Relaxed structures from a DFT study of a free-standing (011) film of 5 cation layers cut from polar orthorhombic (Pmn21) HfO2; indexed on a 3.4 × 5.1 × 3.8 Å cell, at +1.5% biaxial strain, bare

They can include metastable forms, forms that only their symmetry keeps from distorting, and reference structures, such as a clean host or a free molecule. Many lattices were held, and may come from another functional. Learned potentials proposed many of the starting structures, and made any amorphous part.

A bulk crystal (HfO2), relaxed in r2SCAN+rVV10 with the lattice of the film's plane held:
{"group": "Pm", "cell": {"a": 3.741, "b": 3.457, "c": 5.191, "beta": 91.42}, "sites": [["Hf", "1a", 0.9823, 0, 0.7397], ["Hf", "1b", 0.478, 0.5, 0.2609], ["O", "1a", 0.4862, 0, 0.5549], ["O", "1a", 0.6229, 0, 0.0686], ["O", "1b", 0.121, 0.5, 0.9315], ["O", "1b", 0.9876, 0.5, 0.4444]]}

A film (20 Hf and 40 O atoms), relaxed in r2SCAN+rVV10:
60
Lattice="6.9136 0 0 3.4568 6.4732 0 0 0 27.3" pbc="T T F"
O 1.732 2.087 7.045
O 5.189 2.087 7.046
O 3.46 4.826 7.023
O 6.917 4.826 7.023
Hf 3.461 2.852 7.779
Hf 6.917 2.852 7.779
Hf 5.188 5.864 7.934
Hf 8.645 5.864 7.934
O 3.46 0.501 8.4
O 6.917 0.501 8.4
O 5.188 4.05 8.781
O 8.645 4.05 8.781
O 3.46 2.559 9.873
O 6.917 2.559 9.873
O 5.188 6.2 10.082
O 8.645 6.201 10.082
Hf 3.46 0.668 10.656
Hf 6.917 0.668 10.656
Hf 5.188 3.736 10.82
Hf 8.645 3.736 10.82
O 3.46 4.696 11.342
O 6.917 4.696 11.342
O 1.732 1.839 11.618
O 5.188 1.839 11.618
O 3.46 0.338 12.758
O 6.917 0.338 12.758
O 5.188 3.991 13.06
O 8.645 3.99 13.06
Hf 3.46 4.934 13.599
Hf 6.917 4.934 13.599
Hf 1.732 1.533 13.701
Hf 5.188 1.533 13.701
O 3.46 2.476 14.24
O 6.917 2.476 14.24
O 5.188 6.128 14.542
O 8.645 6.128 14.542
O 3.46 4.627 15.683
O 6.917 4.627 15.683
O 1.731 1.77 15.958
O 5.188 1.77 15.958
Hf 3.46 2.729 16.481
Hf 6.916 2.729 16.481
Hf 5.188 5.798 16.644
Hf 8.645 5.798 16.644
O 3.46 0.266 17.218
O 6.917 0.266 17.218
O 5.188 3.907 17.427
O 8.645 3.907 17.427
O 3.46 2.416 18.52
O 6.917 2.416 18.52
O 5.189 5.964 18.899
O 8.645 5.964 18.9
Hf 3.46 0.602 19.366
Hf 6.917 0.602 19.366
Hf 5.189 3.614 19.521
Hf 8.645 3.614 19.521
O 1.732 1.64 20.277
O 5.189 1.64 20.277
O 3.46 4.38 20.254
O 6.917 4.38 20.254
